Relaxed surfaces of RhPt5Ge2 (P-1)

Miller indices refer to the conventional cell with roughly a = 5.5 Å, b = 5.5 Å, c = 9.7 Å, alpha = 89.8°, beta = 106.9°, gamma = 119.3°. A slab's termination, or an adsorbate's site, needn't be the most stable one. Unless it was free, the lattice is the bulk crystal's, which may come from another functional.

A (001) slab (4 Ge, 10 Pt and 2 Rh atoms), relaxed in r2SCAN:
16
Lattice="5.458 0 0 -2.7098 4.8398 0 0 0 21.706" pbc="T T F"
Pt 2.612 0.462 7.302
Ge 3.791 2.575 7.345
Pt 2.592 4.716 7.545
Pt 0.78 2.531 7.646
Rh -1.009 3.845 9.456
Pt 2.667 1.64 9.746
Ge 1.39 3.962 9.666
Pt -0.076 1.248 10.024
Pt 2.825 3.592 11.682
Ge 1.358 0.878 12.04
Pt 0.081 3.2 11.96
Rh 3.758 0.995 12.25
Pt 1.968 2.309 14.06
Pt 0.157 0.124 14.161
Ge -1.043 2.264 14.361
Pt 0.136 4.377 14.404

A (001) slab with H2O added as an adsorbate (12 Ge, 2 H, 1 O, 30 Pt and 6 Rh atoms), relaxed in r2SCAN with the first 24 atoms held:
51
Lattice="-8.1678 4.8398 0 -8.2063 -4.8398 0 0 0 21.706" pbc="T T F"
Ge -9.873 -2.264 6.095
Ge -4.415 -2.264 6.095
Pt -13.762 0.462 6.052
Pt -8.304 0.462 6.052
Pt -2.846 0.462 6.052
Ge -7.125 2.575 6.095
Pt -11.073 -0.124 6.295
Pt -5.615 -0.124 6.295
Pt -8.324 4.716 6.295
Pt -7.426 -2.309 6.396
Pt -10.136 2.531 6.396
Pt -4.678 2.531 6.396
Rh -14.674 -0.995 8.206
Rh -9.216 -0.995 8.206
Rh -3.758 -0.995 8.206
Ge -12.274 -0.878 8.416
Ge -6.816 -0.878 8.416
Ge -9.526 3.962 8.416
Pt -5.539 -3.2 8.496
Pt -8.249 1.64 8.496
Pt -2.791 1.64 8.496
Pt -8.283 -3.592 8.774
Pt -10.992 1.248 8.774
Pt -5.534 1.248 8.774
Pt -10.835 -1.257 10.426
Pt -5.381 -1.254 10.437
Pt -8.101 3.591 10.432
Pt -8.127 -1.652 10.722
Pt -13.585 -1.641 10.713
Ge -6.843 -3.977 10.773
Ge -9.55 0.867 10.767
Ge -4.095 0.869 10.787
Pt -10.859 3.196 10.781
Rh -12.616 0.976 10.986
Rh -7.15 0.987 10.99
Rh -1.703 0.969 11.01
Pt -11.697 -2.516 12.789
Pt -6.264 -2.539 12.8
Pt -8.918 2.281 12.786
Pt -8.049 -4.727 12.908
Pt -10.741 0.1 12.902
Pt -5.312 0.122 12.904
Ge -9.228 -2.56 13.057
Ge -12.005 2.177 13.113
Ge -6.481 2.271 13.108
Pt -2.627 -0.569 13.202
Pt -13.526 -0.45 13.174
Pt -8.061 -0.444 13.168
H -3.151 0.889 15.346
O -2.665 0.053 15.421
H -1.746 0.304 15.582

A (001) slab with NH3 added as an adsorbate (12 Ge, 3 H, 1 N, 30 Pt and 6 Rh atoms), relaxed in r2SCAN with the first 24 atoms held:
52
Lattice="-8.1678 4.8398 0 -8.2063 -4.8398 0 0 0 21.706" pbc="T T F"
Ge -9.873 -2.264 6.095
Ge -4.415 -2.264 6.095
Pt -13.762 0.462 6.052
Pt -8.304 0.462 6.052
Pt -2.846 0.462 6.052
Ge -7.125 2.575 6.095
Pt -11.073 -0.124 6.295
Pt -5.615 -0.124 6.295
Pt -8.324 4.716 6.295
Pt -7.426 -2.309 6.396
Pt -10.136 2.531 6.396
Pt -4.678 2.531 6.396
Rh -14.674 -0.995 8.206
Rh -9.216 -0.995 8.206
Rh -3.758 -0.995 8.206
Ge -12.274 -0.878 8.416
Ge -6.816 -0.878 8.416
Ge -9.526 3.962 8.416
Pt -5.539 -3.2 8.496
Pt -8.249 1.64 8.496
Pt -2.791 1.64 8.496
Pt -8.283 -3.592 8.774
Pt -10.992 1.248 8.774
Pt -5.534 1.248 8.774
Pt -10.843 -1.248 10.438
Pt -5.395 -1.239 10.432
Pt -8.085 3.587 10.424
Pt -13.586 -1.644 10.723
Pt -10.838 3.201 10.712
Ge -6.842 -3.965 10.765
Pt -8.156 -1.632 10.808
Ge -9.548 0.865 10.788
Ge -4.107 0.879 10.783
Rh -12.612 0.994 10.991
Rh -7.156 0.972 11.013
Rh -1.714 0.973 10.973
Pt -11.719 -2.522 12.81
Pt -6.219 -2.542 12.785
Pt -8.953 2.339 12.776
Pt -8.038 -4.729 12.902
Pt -10.784 0.144 12.911
Pt -5.296 0.128 12.914
Ge -9.286 -2.64 13.065
Ge -11.951 2.29 13.107
Ge -6.485 2.292 13.055
Pt -8.085 -0.535 13.249
Pt -13.528 -0.431 13.172
Pt -2.614 -0.437 13.173
N -8.115 -0.04 15.346
H -8.696 0.78 15.48
H -7.17 0.171 15.649
H -8.479 -0.8 15.908
